Relaxed structures: Pm-3m Pd3Sn(111) on P63/mmc La(0001)

4 cells of Pd3Sn(111) on 9 of La(0001), with [01-1] along [11-20]; the film is strained by −0.4% and −0.4% in the plane and +0.5% along its normal. The learned potential PET-MAD placed the film on the substrate, for up to three pairs of terminations. DFT then relaxed up to 6 Å on each side of the interface, with the rest of the substrate held and the rest of the film rigid, and the same atoms of each slab alone.

The interface (36 La, 60 Pd and 20 Sn atoms), relaxed in r2SCAN+rVV10:
116
Lattice="11.2508 0 0 -5.6254 9.7435 0 0 0 33.6" pbc="T T F"
La 0.004 2.159 6.595
La 3.754 2.159 6.595
La 7.505 2.159 6.595
La -1.871 5.407 6.595
La 1.879 5.407 6.595
La 5.629 5.407 6.595
La -3.746 8.655 6.595
La 0.004 8.655 6.595
La 3.754 8.655 6.595
La -1.863 3.236 9.364
La 1.887 3.236 9.364
La 5.638 3.236 9.364
La -3.738 6.484 9.364
La 0.012 6.484 9.364
La 3.762 6.484 9.364
La -5.613 9.732 9.364
La -1.863 9.732 9.364
La 1.887 9.732 9.364
La -0.182 2.091 12.349
La -3.927 8.579 12.319
La 3.54 8.557 12.326
La 3.582 2.067 12.485
La 7.342 2.06 12.529
La -2.077 5.324 12.466
La 1.722 5.301 12.481
La 5.483 5.333 12.502
La -0.204 8.587 12.459
La 9.526 0.833 15.246
La 1.784 0.858 15.161
La 5.648 7.574 15.197
La -0.015 4.147 15.335
La -1.941 7.445 15.276
La 1.832 7.403 15.367
La 5.622 0.84 15.457
La 3.689 4.205 15.457
La 7.562 4.205 15.49
Pd -0.257 1.443 17.782
Pd -3.129 6.298 17.819
Pd -4.505 8.77 17.762
Pd -1.691 8.81 17.842
Pd 3.944 8.751 17.77
Pd -1.713 3.862 17.853
Pd 1.186 3.853 17.89
Pd 2.581 6.28 17.894
Pd 1.115 8.796 17.869
Pd 6.709 3.866 18.031
Sn -0.282 6.316 18.02
Pd 5.32 1.478 18.063
Sn 8.134 1.46 18.112
Pd 3.953 3.857 18.112
Sn 5.342 6.295 18.133
Sn 2.548 1.456 18.172
Pd -1.696 5.506 20.24
Pd 1.118 5.504 20.248
Pd -0.289 7.938 20.244
Pd 1.099 0.618 20.29
Pd 3.935 0.598 20.344
Pd 6.747 0.61 20.324
Pd 9.574 0.622 20.256
Sn -0.294 3.064 20.295
Pd 8.172 3.081 20.32
Pd 3.916 5.52 20.345
Pd 6.772 5.514 20.321
Sn -3.103 7.937 20.281
Sn 2.529 7.946 20.294
Pd 5.34 7.957 20.268
Pd 2.498 3.078 20.358
Sn 5.346 3.063 20.434
Pd 1.117 2.253 22.619
Pd 3.93 2.253 22.619
Pd 6.743 2.253 22.619
Pd 9.556 2.253 22.619
Pd -0.289 4.689 22.619
Sn 2.524 4.689 22.619
Pd 5.337 4.689 22.619
Sn 8.149 4.689 22.619
Pd -1.695 7.125 22.619
Pd 1.117 7.125 22.619
Pd 3.93 7.125 22.619
Pd 6.743 7.125 22.619
Pd -3.102 9.561 22.619
Sn -0.289 9.561 22.619
Pd 2.524 9.561 22.619
Sn 5.337 9.561 22.619
Pd -0.294 1.448 24.909
Sn 2.527 1.444 24.93
Pd 5.332 1.448 24.909
Sn 8.152 1.444 24.93
Pd -1.689 3.876 24.907
Pd 1.108 3.87 24.912
Pd 3.936 3.876 24.907
Pd 6.734 3.87 24.912
Pd -3.106 6.32 24.909
Sn -0.286 6.315 24.93
Pd 2.519 6.32 24.909
Sn 5.339 6.315 24.93
Pd -4.502 8.748 24.907
Pd -1.705 8.742 24.912
Pd 1.123 8.748 24.907
Pd 3.921 8.742 24.912
Pd 1.125 0.632 27.163
Pd 3.928 0.631 27.169
Pd 6.75 0.632 27.163
Pd 9.554 0.631 27.169
Pd 2.522 3.062 27.167
Pd 8.148 3.062 27.167
Pd -1.688 5.503 27.163
Pd 1.116 5.503 27.169
Pd 3.937 5.503 27.163
Pd 6.741 5.503 27.169
Pd -0.29 7.934 27.167
Pd 5.335 7.934 27.167
Sn -0.291 3.062 27.266
Sn 5.334 3.062 27.266
Sn -3.104 7.934 27.266
Sn 2.521 7.934 27.266

The strained slab of Pm-3m Pd3Sn(111) alone (60 Pd and 20 Sn atoms), relaxed in r2SCAN+rVV10:
80
Lattice="11.2508 0 0 -5.6254 9.7435 0 0 0 22.4" pbc="T T F"
Pd -0.239 1.35 6.643
Sn 2.574 1.349 6.614
Pd 5.383 1.349 6.642
Sn 8.2 1.349 6.614
Pd -1.653 3.785 6.643
Pd 1.162 3.789 6.644
Pd 3.972 3.786 6.643
Pd 6.787 3.786 6.645
Pd -3.054 6.22 6.642
Sn -0.239 6.221 6.614
Pd 2.572 6.223 6.643
Sn 5.387 6.22 6.614
Pd -4.466 8.656 6.643
Pd -1.651 8.659 6.645
Pd 1.159 8.658 6.643
Pd 3.975 8.661 6.644
Pd 1.16 0.542 8.911
Pd 3.975 0.542 8.912
Pd 6.785 0.544 8.91
Pd 9.6 0.543 8.912
Sn -0.246 2.977 8.895
Pd 2.562 2.978 8.912
Sn 5.379 2.977 8.895
Pd 8.189 2.979 8.914
Pd -1.652 5.415 8.91
Pd 1.163 5.414 8.912
Pd 3.973 5.413 8.912
Pd 6.788 5.415 8.912
Sn -3.059 7.848 8.895
Sn 2.567 7.849 8.895
Pd 5.374 7.849 8.913
Pd -0.249 7.851 8.913
Pd 1.159 2.165 11.203
Pd 3.972 2.165 11.203
Pd 6.785 2.165 11.203
Pd 9.597 2.165 11.203
Pd -0.247 4.601 11.203
Sn 2.566 4.601 11.203
Pd 5.378 4.601 11.203
Sn 8.191 4.601 11.203
Pd -1.654 7.037 11.203
Pd 1.159 7.037 11.203
Pd 3.972 7.037 11.203
Pd 6.785 7.037 11.203
Pd -3.06 9.473 11.203
Sn -0.247 9.473 11.203
Pd 2.566 9.473 11.203
Sn 5.378 9.473 11.203
Pd -0.252 1.36 13.493
Sn 2.568 1.355 13.514
Pd 5.373 1.36 13.493
Sn 8.194 1.355 13.514
Pd -1.648 3.788 13.491
Pd 1.15 3.782 13.496
Pd 3.978 3.788 13.491
Pd 6.775 3.782 13.496
Pd -3.065 6.231 13.493
Sn -0.244 6.227 13.514
Pd 2.561 6.231 13.493
Sn 5.381 6.227 13.514
Pd -4.46 8.659 13.491
Pd -1.663 8.654 13.496
Pd 1.165 8.659 13.491
Pd 3.963 8.654 13.496
Pd 1.166 0.543 15.747
Pd 6.792 0.543 15.747
Pd -1.647 5.415 15.747
Pd 3.979 5.415 15.747
Pd 3.97 0.543 15.754
Pd 9.595 0.543 15.754
Sn -0.25 2.974 15.85
Pd 2.564 2.974 15.751
Sn 5.375 2.974 15.85
Pd 8.189 2.974 15.751
Pd 1.157 5.415 15.754
Pd 6.783 5.415 15.754
Sn -3.063 7.846 15.85
Pd -0.249 7.846 15.751
Sn 2.563 7.846 15.85
Pd 5.377 7.846 15.751
